Relaxed surfaces of TeO2 (P212121)

Miller indices refer to the conventional cell with roughly a = 4.9 Å, b = 8.6 Å, c = 4.3 Å. A slab's termination, or an adsorbate's site, needn't be the most stable one. Unless it was free, the lattice is the bulk crystal's, which may come from another functional.

A (110) slab (24 O and 12 Te atoms), relaxed in r2SCAN+rVV10:
36
Lattice="4.3512 0 0 0 9.9122 0 0 0 25.4367" pbc="T T F"
Te 2.841 4.132 7.339
O 2.908 5.985 7.288
O 3.509 1.527 7.464
O 1.011 4.013 7.938
Te 1.597 7.757 7.918
O 3.355 8.498 8.041
O 1.171 9.62 8.59
Te 3.73 0.442 8.893
O 3.2 3.963 9.232
O 1.388 6.994 9.607
O 0.851 1.962 9.924
Te 0.62 3.777 10.025
Te 2.697 6.702 11.339
O 2.955 8.531 11.513
O 3.586 3.636 11.635
Te 1.611 0.213 12.149
O 0.947 6.514 12.09
O 3.352 0.954 12.408
O 1.176 2.029 13.029
Te 3.786 2.77 13.288
O 3.122 6.382 13.346
O 1.41 9.259 13.801
O 0.78 4.364 13.923
Te 0.522 6.193 14.098
Te 2.795 9.118 15.412
O 3.027 1.021 15.512
O 3.563 5.901 15.83
O 1.024 8.932 16.205
Te 1.554 2.541 16.544
O 3.346 3.275 16.847
O 1.179 4.398 17.395
Te 3.773 5.138 17.518
O 3.186 8.883 17.499
O 1.333 1.456 17.973
O 0.733 6.91 18.149
Te 0.665 8.764 18.098

A (101) slab (32 O and 16 Te atoms), relaxed in r2SCAN+rVV10:
48
Lattice="6.4941 0 0 0 8.6609 0 0 0 26.5584" pbc="T T F"
O 0.359 3.996 6.762
Te 5.585 2.772 7.144
Te 2.637 5.144 7.354
O 0.51 1.231 7.497
O 4.224 4.217 7.82
O 3.186 6.869 7.819
O 5.123 8.45 8.627
O 1.855 4.785 9.021
O 5.621 2.552 9.157
Te 0.163 0.928 9.321
O 2.052 2.017 9.618
Te 3.598 7.893 9.625
Te 2.712 3.518 10.472
Te 6.127 5.316 10.541
O 4.247 6.368 10.483
O 4.586 0.471 11.049
O 0.55 6.856 11.041
O 1.147 4.126 11.362
O 2.351 8.4 12.017
O 5.358 4.802 12.211
O 2.889 2.493 12.315
Te 3.858 0.948 12.744
O 5.723 2.053 12.73
Te 0.748 7.92 12.934
Te 6.278 3.59 13.624
Te 3.168 5.278 13.815
O 1.303 6.384 13.829
O 4.137 6.824 14.243
O 1.668 0.471 14.347
O 4.675 4.069 14.541
O 5.879 8.456 15.196
O 6.476 2.526 15.518
O 2.44 4.801 15.509
Te 0.899 0.985 16.018
O 2.779 2.038 16.075
Te 4.314 7.848 16.086
Te 3.428 3.563 16.934
O 4.974 6.347 16.941
Te 0.369 5.258 17.238
O 1.405 6.883 17.401
O 5.171 0.454 17.537
O 1.903 4.12 17.932
O 3.84 2.538 18.739
O 2.802 8.547 18.738
O 0.022 5.561 19.061
Te 4.389 0.814 19.205
Te 1.441 7.103 19.414
O 0.173 8.327 19.796

A (001) slab (24 O and 12 Te atoms), relaxed in r2SCAN+rVV10:
36
Lattice="4.8208 0 0 0 8.6609 0 0 0 27.5135" pbc="T T F"
O 3.23 1.204 7.298
O 0.73 2.385 7.841
Te 2.439 3.073 7.941
Te 4.321 0.801 8.777
O 1.847 4.359 9.32
O 2.88 8.194 9.292
O 3.374 2.318 9.55
O 0.9 6.807 9.908
Te 0.107 5.136 9.953
Te 2.436 7.659 11.072
O 3.399 6.076 11.247
O 4.143 0.216 11.412
O 0.586 4.509 11.669
O 1.252 1.834 11.845
Te 2.274 3.374 12.13
Te 4.721 0.79 13.133
O 3.653 2.299 13.396
O 3.134 8.2 13.644
O 1.686 3.87 13.87
O 1.168 6.629 14.118
Te 0.1 5.12 14.38
Te 2.547 7.704 15.383
O 3.568 6.165 15.668
O 4.235 0.178 15.844
O 0.678 4.546 16.102
O 1.422 1.746 16.267
Te 2.385 3.329 16.441
Te 4.714 0.805 17.561
O 3.921 2.477 17.605
O 1.447 6.648 17.964
O 2.974 0.029 18.194
O 1.941 3.864 18.222
Te 0.5 5.131 18.737
Te 2.382 7.403 19.573
O 4.091 6.716 19.672
O 1.591 5.534 20.216

A (011) slab (24 O and 12 Te atoms), relaxed in r2SCAN+rVV10:
36
Lattice="4.8208 0 0 0 9.6925 0 0 0 25.7969" pbc="T T F"
O 3.581 9.317 7.651
Te 4.685 4.013 8.306
O 1.144 0.047 8.614
O 1.051 5.384 8.593
Te 4.595 8.252 8.798
O 2.939 6.987 8.854
Te 2.666 0.929 9.135
O 0.721 2.665 9.178
O 3.462 4.272 9.796
O 3.746 9.307 10.191
Te 2.496 5.872 10.294
O 2.003 1.155 10.991
O 4.195 6.64 11.054
Te 0.344 1.998 11.761
O 1.436 7.862 12.023
O 1.255 3.491 12.358
O 3.214 5.046 12.672
Te 4.806 6.273 12.873
Te 2.395 9.168 12.924
O 0.803 0.702 13.125
O 3.665 2.257 13.439
O 3.847 7.579 13.773
Te 2.755 3.751 14.036
O 1.785 8.801 14.743
O 4.414 4.594 14.805
Te 0.086 9.569 15.502
O 1.335 6.134 15.606
O 1.052 1.477 16.001
O 3.131 3.084 16.619
Te 0.255 4.819 16.662
O 0.529 8.454 16.943
Te 2.185 7.189 16.999
O 3.462 0.364 17.204
O 3.554 5.701 17.183
Te 2.275 1.736 17.491
O 1.17 6.124 18.146

A (010) slab (16 O and 8 Te atoms), relaxed in r2SCAN+rVV10:
24
Lattice="4.3512 0 0 0 4.8208 0 0 0 31.0824" pbc="T T F"
Te 3.768 1.776 7.771
O 3.613 3.557 8.058
O 1.272 1.525 8.28
O 3.42 1.031 9.543
Te 1.738 0.133 9.883
O 3 3.813 11.083
O 1.366 1.329 11.271
Te 2.709 2.575 12.451
O 0.966 3.094 13.034
O 3.134 4.086 13.806
Te 0.532 4.702 14.266
O 3.562 1.29 15.273
O 0.79 3.7 15.81
Te 3.82 2.291 16.817
O 1.217 1.675 17.276
O 3.386 0.683 18.049
Te 1.642 0.164 18.631
O 2.985 3.74 19.811
O 1.352 1.403 20
Te 2.613 2.544 21.199
O 0.931 3.441 21.54
O 3.079 3.935 22.802
O 0.738 1.147 23.025
Te 0.583 4.187 23.311

A (121) slab (80 O and 40 Te atoms), relaxed in r2SCAN+rVV10 with the first 46 atoms held:
120
Lattice="10.8252 0 0 0.7957 12.9638 0 0 0 27.1349" pbc="T T F"
O 2.58 2.848 11.173
Te 9.294 3.855 11.249
O 2.978 9.329 11.173
Te 9.692 10.337 11.249
Te 5.711 3.036 11.673
Te 6.108 9.518 11.673
O 6.463 1.054 12.237
O 7.306 3.848 12.175
O 6.861 7.536 12.237
O 7.704 10.33 12.175
O 9.272 5.45 12.308
O 9.67 11.931 12.308
Te 10.395 0.357 12.427
Te 10.793 6.839 12.427
O 4.486 5.277 12.597
O 4.883 11.759 12.597
O 3.133 1.091 12.923
O 3.531 7.573 12.923
O 0.477 2.237 13.102
O 0.875 8.719 13.102
Te 2.251 2.739 13.339
Te 2.649 9.221 13.339
O 9.011 1.197 13.449
O 9.409 7.679 13.449
Te 7.148 0.401 13.838
O 0.831 5.876 13.763
Te 7.545 6.883 13.838
O 1.229 12.358 13.763
Te 3.962 6.064 14.262
Te 4.359 12.546 14.262
O 5.159 0.394 14.764
O 4.714 4.083 14.827
O 5.557 6.876 14.764
O 5.112 10.564 14.827
O 7.126 1.996 14.897
O 7.523 8.478 14.897
Te 8.646 3.385 15.016
Te 9.044 9.867 15.016
O 2.339 1.823 15.186
O 2.737 8.305 15.186
O 1.384 4.12 15.512
O 1.782 10.601 15.512
O 9.553 5.265 15.692
O 9.951 11.747 15.692
Te 0.502 5.767 15.929
Te 0.9 12.249 15.929
Te 3.447 0.911 7.256
O 7.864 5.618 7.257
Te 3.845 7.392 7.256
O 8.262 12.099 7.257
O 5.034 2.245 7.428
O 5.432 8.726 7.428
O 1.579 0.017 7.677
O 1.976 6.499 7.677
Te 0.334 1.458 7.842
O 7.841 1.923 7.841
O 2.367 2.378 7.766
Te 0.732 7.94 7.842
O 8.239 8.405 7.841
O 2.765 8.86 7.766
Te 6.47 3.137 8.26
Te 6.868 9.619 8.26
O 9.908 0.099 8.549
O 10.306 6.581 8.549
Te 7.966 0.006 8.739
O 4.524 6.41 8.689
Te 8.364 6.488 8.739
O 4.922 12.892 8.689
O 0.384 2.293 9.552
O 8.606 4.432 9.627
O 0.782 8.775 9.552
O 9.004 10.914 9.627
Te 1.766 3.925 9.873
Te 2.163 10.407 9.873
O 6.261 2.239 9.989
O 6.659 8.721 9.989
O 5.257 4.542 10.31
O 5.655 11.024 10.31
O 2.606 5.682 10.684
O 3.004 12.163 10.684
Te 4.396 6.209 10.767
Te 4.794 12.691 10.767
O 0.326 4.588 10.929
O 0.724 11.07 10.929
O 7.284 4.194 16.117
O 7.682 10.676 16.117
O 9.586 2.35 16.224
O 9.984 8.832 16.224
Te 5.444 3.449 16.413
Te 5.842 9.931 16.413
Te 1.847 2.644 16.834
Te 2.245 9.126 16.834
O 3.411 3.508 17.329
O 3.809 9.99 17.329
O 5.392 5.111 17.395
O 5.789 11.593 17.395
O 2.848 0.509 17.474
O 3.246 6.991 17.474
O 0.388 4.887 17.754
O 0.786 11.369 17.754
Te 7.011 0.218 18.158
Te 7.409 6.7 18.158
O 10.425 1.164 18.485
Te 9.421 2.712 18.524
O 10.823 7.646 18.485
Te 9.819 9.194 18.524
Te 4.106 5.915 18.687
Te 4.504 12.396 18.687
O 5.271 0.594 19.02
O 5.669 7.076 19.02
O 7.761 1.747 19.116
O 8.103 5.364 19.149
O 8.159 8.229 19.116
O 8.501 11.846 19.149
Te 11.013 5.467 19.616
Te 11.411 11.949 19.616
O 10.603 3.541 19.934
O 1.994 5.478 19.887
O 11.001 10.023 19.934
O 2.392 11.96 19.887

A (021) slab (32 O and 16 Te atoms), relaxed in r2SCAN+rVV10:
48
Lattice="4.8208 0 0 0 12.2778 0 0 0 25.7854" pbc="T T F"
O 4.597 2.521 7.148
O 4.226 5.427 7.115
O 1.519 10.776 7.422
Te 3.377 3.741 7.616
O 0.856 8.001 7.636
Te 0.051 11.692 8.345
Te 0.378 6.308 8.642
Te 1.936 9.197 8.686
O 0.996 0.697 9.309
O 4.053 4.237 9.389
O 3.713 7.009 9.405
O 0.446 10.167 9.518
O 3.285 11.513 9.926
O 2.954 2.126 10.153
O 1.443 8.044 10.313
Te 2.344 0.475 10.924
O 1.067 4.912 10.899
Te 4.523 3.158 10.971
Te 4.763 8.624 11.58
Te 2.139 5.9 12.047
O 4.058 0.92 12.069
O 3.47 4.023 12.219
O 0.998 9.899 12.427
O 0.586 7.072 12.545
O 2.997 11.227 13.24
O 3.409 8.4 13.359
O 1.059 1.998 13.566
Te 4.549 0.122 13.738
O 1.647 5.102 13.716
Te 2.353 9.675 14.205
Te 2.113 2.863 14.814
O 3.477 1.109 14.886
Te 4.754 5.546 14.861
O 3.853 10.255 15.472
O 0.544 3.896 15.632
O 0.875 6.786 15.859
O 2.856 8.132 16.267
O 1.642 1.785 16.396
O 1.302 11.29 16.381
O 3.406 5.325 16.476
Te 4.347 9.102 17.1
Te 2.789 11.991 17.143
Te 2.461 6.608 17.441
O 3.267 10.299 18.149
Te 0.966 2.281 18.169
O 3.929 7.523 18.363
O 2.187 3.5 18.638
O 1.815 0.594 18.67

A (041) slab (48 O and 24 Te atoms), relaxed in r2SCAN+rVV10 with the first 28 atoms held:
72
Lattice="4.8208 0 0 0 19.4407 0 0 0 25.7564" pbc="T T F"
O 1.142 5.655 10.814
Te 2.291 17.586 10.872
Te 4.702 11.538 11.007
O 3.552 4.028 11.065
O 1.269 13.205 11.336
Te 0.119 0.875 11.476
O 4.138 8.969 11.685
O 0.683 18.511 11.774
O 3.093 6.718 12.044
O 1.728 16.259 12.133
Te 2.53 4.912 12.342
O 3.679 12.023 12.482
O 1.142 1.759 12.752
Te 2.291 13.69 12.811
Te 4.702 7.643 12.945
O 3.552 0.133 13.004
O 1.269 9.309 13.275
Te 0.119 16.421 13.415
O 4.138 5.074 13.623
O 0.683 14.615 13.713
O 3.093 2.822 13.982
O 1.728 12.364 14.071
Te 2.53 1.017 14.28
O 3.679 8.128 14.42
Te 2.291 9.795 14.749
O 1.142 17.305 14.691
Te 4.702 3.747 14.884
O 3.552 15.678 14.942
O 3.906 11.446 7.313
O 4.1 16.815 7.54
O 1.263 1.163 7.759
Te 0.03 8.344 7.843
O 3.087 14.236 7.781
O 0.862 6.744 7.937
Te 0.439 18.665 7.884
O 1.818 4.103 8.282
Te 2.771 12.377 8.339
Te 4.406 15.385 8.686
O 1.187 9.399 8.893
O 3.866 19.245 8.866
Te 2.232 2.161 9.062
O 3.568 7.852 9.241
O 1.188 17.384 9.286
Te 0.356 4.715 9.378
O 4.055 12.86 9.775
O 0.735 2.905 10.095
O 3.042 10.586 10.145
O 3.319 15.826 10.147
O 1.783 0.685 10.315
Te 2.485 8.771 10.49
Te 0.074 12.561 15.266
O 4.193 1.207 15.441
O 0.908 5.507 15.61
O 0.632 10.747 15.612
O 3.146 18.428 15.661
O 1.644 8.473 15.982
Te 2.767 16.617 16.378
O 3.598 3.949 16.471
O 1.158 13.481 16.516
Te 4.642 19.172 16.694
O 1.456 2.088 16.89
O 3.597 11.934 16.864
Te 1.995 5.948 17.071
Te 0.361 8.956 17.418
O 4.229 17.23 17.475
O 3.273 14.589 17.82
Te 2.85 2.668 17.872
Te 2.441 12.989 17.914
O 3.673 0.729 17.997
O 0.677 7.097 17.976
O 1.69 4.518 18.216
O 1.495 9.887 18.443

A (201) slab (40 O and 20 Te atoms), relaxed in r2SCAN+rVV10:
60
Lattice="8.6609 0 0 0 9.9485 0 0 0 24.3971" pbc="T T F"
O 1.682 7.694 6.612
O 8.372 9.666 7.22
O 1.307 2.123 7.369
Te 5 4.968 7.407
Te 7.868 1.378 7.961
Te 2.902 1.689 8.139
O 3.752 3.803 8.113
Te 1.057 8.376 8.128
O 6.576 4.369 8.211
O 2.515 9.712 8.447
O 4.636 6.369 8.609
O 6.178 0.806 8.68
O 1.878 6.529 9.358
Te 5.24 9.044 9.389
O 0.072 0.745 9.64
O 8.352 3.16 9.62
O 2.426 2.398 9.92
Te 7.819 4.98 9.919
O 6.792 8.348 10.182
Te 3.383 6.093 10.286
O 4.631 0.346 10.697
O 4.109 7.796 10.687
Te 0.84 1.964 10.901
O 6.376 4.682 11.059
O 1.83 0.192 11.44
O 0.516 4.607 11.436
Te 5.235 2.86 11.502
O 8.275 6.912 11.723
Te 7.765 8.731 12.013
O 6.775 2.057 12.182
O 2.444 6.592 12.215
Te 3.434 9.868 12.384
O 3.944 1.738 12.674
Te 0.904 5.79 12.896
O 4.846 4.042 12.961
O 6.16 8.458 12.957
O 2.046 3.968 13.338
Te 5.17 6.686 13.497
O 8.44 0.854 13.71
O 0.3 8.304 13.7
Te 7.713 2.557 14.111
O 2.461 0.302 14.215
Te 3.489 3.669 14.478
O 6.757 6.251 14.477
O 4.022 5.49 14.778
O 4.403 7.904 14.757
O 6.209 2.12 15.039
Te 0.91 9.554 15.008
O 1.847 7.844 15.717
O 0.305 2.28 15.788
O 6.845 8.886 15.95
O 2.246 4.281 16.186
Te 5.387 0.273 16.27
O 8.083 4.847 16.284
Te 7.232 6.961 16.258
Te 3.537 7.271 16.436
Te 0.669 3.682 16.99
O 5.637 6.526 17.028
O 4.042 8.932 17.177
O 6.012 0.956 17.786

A (111) slab (32 O and 16 Te atoms), relaxed in r2SCAN+rVV10 with the first 18 atoms held:
48
Lattice="6.4941 0 0 2.9154 9.2436 0 0 0 26.8192" pbc="T T F"
Te 2.74 0.586 11.49
O 5.213 5.686 11.746
Te 6.164 2.176 12.254
Te 3.623 4.861 12.421
O 1.15 0.768 12.541
O 4.232 3.124 12.681
Te 6.693 6.563 12.885
O 5.784 8.184 12.935
O 8.624 7.559 13.183
O 7.073 3.435 13.278
O 5.411 1.087 13.636
O 4.531 5.516 14.153
Te 9.234 8.701 14.517
O 2.297 4.558 14.772
Te 3.249 1.048 15.28
Te 7.201 3.732 15.447
O 7.644 8.883 15.567
O 1.317 1.995 15.707
O 4.165 0.742 7.394
O 3.289 8.776 7.882
Te 5.57 1.276 8.351
O 7.978 6.853 8.56
Te 2.745 3.267 9.241
O 7.139 4.276 9.448
Te 3.063 7.821 9.442
Te 6.561 6.019 9.489
O 4.397 2.333 9.654
O 5.568 0.056 10.034
O 5.032 8.65 10.212
O 3.34 4.69 10.285
O 1.855 2.19 10.53
O 7.466 6.635 11.109
Te 3.815 5.493 15.923
O 2.846 7.072 15.939
O 5.635 6.449 16.206
O 4.009 2.313 16.501
O 5.349 9.107 16.496
O 1.599 4.403 17.241
Te 6.277 7.565 17.601
O 5.93 3.031 18.137
Te 3.861 2.24 18.49
Te 0.642 0.292 18.609
O 1.954 1.803 18.632
O 4.45 0.542 18.657
O 4.762 7.917 18.689
O 6.235 5.801 18.828
Te 7.175 4.189 18.892
O 0.355 0.353 20.357

A (132) slab (56 O and 28 Te atoms), relaxed in r2SCAN+rVV10 with the first 35 atoms held:
84
Lattice="10.8252 0 0 2.5447 10.2673 0 0 0 27.1007" pbc="T T F"
O 5.28 2.576 11.293
O 2.58 0.722 11.678
O 11.158 2.546 11.83
O 2.624 3.639 11.756
O 11.419 6.949 11.798
Te 9.294 1.678 12.005
O 6.632 6.709 12.034
Te 4.398 4.066 12.112
Te 5.711 0.778 12.209
Te 2.114 8.263 12.263
O 9.008 8.986 12.256
O 7.306 1.438 12.899
O 5.678 8.849 12.928
O 2.978 6.995 13.313
O 9.272 2.954 13.432
O 3.021 9.912 13.391
O 11.555 8.818 13.464
Te 9.692 7.95 13.64
Te 2.251 0.071 13.747
O 4.486 2.714 13.668
Te 6.108 7.051 13.843
Te 10.793 4.268 13.898
O 6.861 4.991 13.89
O 7.704 7.71 14.534
O 3.531 4.854 14.563
O 0.831 3 14.947
O 11.7 5.917 15.025
O 9.409 4.823 15.099
O 9.67 9.226 15.067
Te 7.545 3.955 15.274
O 4.883 8.987 15.303
Te 2.649 6.343 15.381
Te 8.646 0.273 15.532
O 4.714 0.996 15.525
Te 3.962 3.056 15.478
O 11.429 8.723 7.172
Te 3.74 0.271 7.666
O 6.671 0.034 7.815
O 8.953 1.372 8.284
O 2.123 0.727 8.402
Te 10.128 8.434 8.433
Te 12.656 10.238 8.492
O 4.717 1.654 8.571
O 8.243 4.41 8.579
O 6.631 8.977 8.627
Te 6.722 1.572 8.873
O 10.882 6.585 8.9
Te 4.122 6.348 9.176
O 7.466 6.763 9.612
O 11.38 9.291 9.694
O 4.763 4.819 9.977
O 2.519 6.538 10.07
O 10.914 0.61 10.196
Te 7.831 4.798 10.275
O 4.82 7.745 10.304
O 6.414 0.419 10.414
Te 11.334 5.625 10.426
Te 1.639 1.894 10.568
Te 6.699 8.161 10.601
O 8.527 2.705 10.689
O 9.496 5.439 11.102
O 5.583 3.683 16.146
O 12.264 9.11 16.306
O 1.458 0.886 16.474
O 9.693 1.871 16.648
Te 0.616 2.449 16.849
O 7.574 5.143 16.762
O 5.31 6.952 16.835
O 2.462 5.04 16.985
O 7.831 0.218 17.237
Te 9.14 6.441 17.247
Te 4.794 8.841 17.245
Te 5.004 0.769 17.4
O 6.605 9.363 17.43
O 3.77 1.986 17.956
O 10.22 5.201 18.025
O 2.111 7.506 18.195
Te 11.651 9.103 18.206
O 10.215 8.008 18.447
Te 5.925 6.244 18.575
O 7.808 6.877 18.589
Te 2.079 5.658 18.749
O 5.34 7.895 19.187
O 3.81 5.575 19.319

A (100) slab (24 O and 12 Te atoms), relaxed in r2SCAN+rVV10:
36
Lattice="4.3512 0 0 0 8.6609 0 0 0 28.484" pbc="T T F"
Te 2.867 0.743 7.286
O 1.039 0.325 7.633
O 2.987 2.376 8.115
O 0.881 6.098 8.409
O 3.229 8.219 8.742
Te 0.657 7.591 9.369
Te 1.629 3.555 9.532
O 3.397 4.011 10.124
O 1.406 2.007 10.558
O 3.589 6.769 10.736
O 1.219 4.72 11.16
Te 3.811 5.211 11.742
Te 2.719 0.962 11.919
O 0.979 0.397 12.487
O 2.954 2.471 12.978
O 0.79 6.291 13.095
O 3.155 8.368 13.532
Te 0.553 7.846 14.093
Te 1.622 3.515 14.391
O 3.371 4.038 14.952
O 1.386 1.96 15.389
O 3.573 6.802 15.506
O 1.196 4.728 15.997
Te 3.807 5.292 16.565
Te 2.716 0.881 16.742
O 0.957 0.39 17.324
O 2.938 2.439 17.748
O 0.769 6.337 17.926
O 3.13 8.342 18.36
Te 0.546 7.885 18.952
Te 1.519 3.26 19.115
O 3.297 3.889 19.742
O 1.294 1.767 20.075
O 3.54 6.707 20.369
O 1.137 4.656 20.851
Te 3.66 5.074 21.198
